Relaxed surfaces of Cs2S9Sc6 (P-31m)

Miller indices refer to the conventional cell with roughly a = 6.5 Å, c = 11.2 Å. A slab's termination, or an adsorbate's site, needn't be the most stable one. Unless it was free, the lattice is the bulk crystal's, which may come from another functional.

A (0001) slab (Cs2S9Sc6), relaxed in r2SCAN:
17
Lattice="6.478 0 0 -3.239 5.6101 0 0 0 27.6309" pbc="T T F"
Cs 3.239 1.87 8.441
S -1.068 1.87 10.884
S 2.153 3.75 10.884
S -1.085 5.6 10.884
Sc 1.077 1.871 12.216
Sc -2.157 3.742 12.216
Sc 1.08 5.607 12.216
S 0 0 13.815
S 3.239 1.87 13.816
S 0 3.74 13.815
Sc 2.159 0.003 15.415
Sc 5.396 1.868 15.415
Sc 2.162 3.739 15.415
S 4.324 0.01 16.747
S 1.086 1.86 16.747
S 4.307 3.74 16.747
Cs 0 3.74 19.19

A (0001) slab with S9Sc6 beyond the crystal's formula (Cs6S36Sc24), relaxed in r2SCAN:
66
Lattice="6.478 0 0 0 11.2203 0 0 0 38.8819" pbc="T T F"
Cs 0.008 7.48 8.373
S 5.388 1.87 10.874
S 2.151 3.756 10.88
S 5.401 5.618 10.897
S 2.172 7.48 10.894
S 5.4 9.341 10.897
S 2.152 11.204 10.88
Sc 4.306 0.012 12.139
Sc 1.071 1.869 12.11
Sc 4.305 3.727 12.138
Sc 1.091 5.598 12.196
Sc 4.321 7.48 12.222
Sc 1.09 9.362 12.196
S 6.472 0.006 13.805
S 3.229 1.87 13.8
S 6.471 3.733 13.805
S 3.244 5.603 13.814
S 0.01 7.48 13.82
S 3.245 9.357 13.815
Sc 5.405 1.869 15.404
Sc 2.161 3.747 15.403
Sc 5.396 5.616 15.407
Sc 2.155 7.481 15.408
Sc 5.397 9.343 15.408
Sc 2.162 11.213 15.403
S 4.323 0.004 16.74
S 1.077 1.866 16.737
S 4.315 3.738 16.739
S 1.085 5.605 16.747
S 1.077 9.361 16.749
S 4.316 7.474 16.751
Cs 3.227 1.868 19.437
Cs 6.466 3.739 19.437
Cs 0.012 7.482 19.445
Cs 3.251 9.352 19.445
S 5.401 1.859 22.133
S 2.162 3.746 22.131
S 5.393 5.615 22.135
S 2.163 7.482 22.143
S 5.401 9.354 22.145
S 2.155 11.216 22.142
Sc 4.316 0.007 23.479
Sc 1.081 1.877 23.474
Sc 4.323 3.74 23.474
Sc 1.082 5.604 23.475
Sc 4.317 7.473 23.479
Sc 1.073 9.351 23.478
S 3.233 1.864 25.067
S 6.469 3.74 25.061
S 3.234 5.617 25.067
S 0.007 7.488 25.077
S 3.249 9.351 25.082
S 0.006 11.214 25.077
Sc 5.388 1.858 26.686
Sc 2.157 3.741 26.66
Sc 5.387 5.622 26.686
Sc 2.173 7.493 26.743
Sc 2.172 11.208 26.743
Sc 5.407 9.351 26.772
S 4.326 0.017 28.002
S 1.078 1.879 27.985
S 4.306 3.74 27.988
S 1.077 5.602 27.984
S 4.327 7.465 28.002
S 1.09 9.35 28.007
Cs 6.47 3.741 30.509
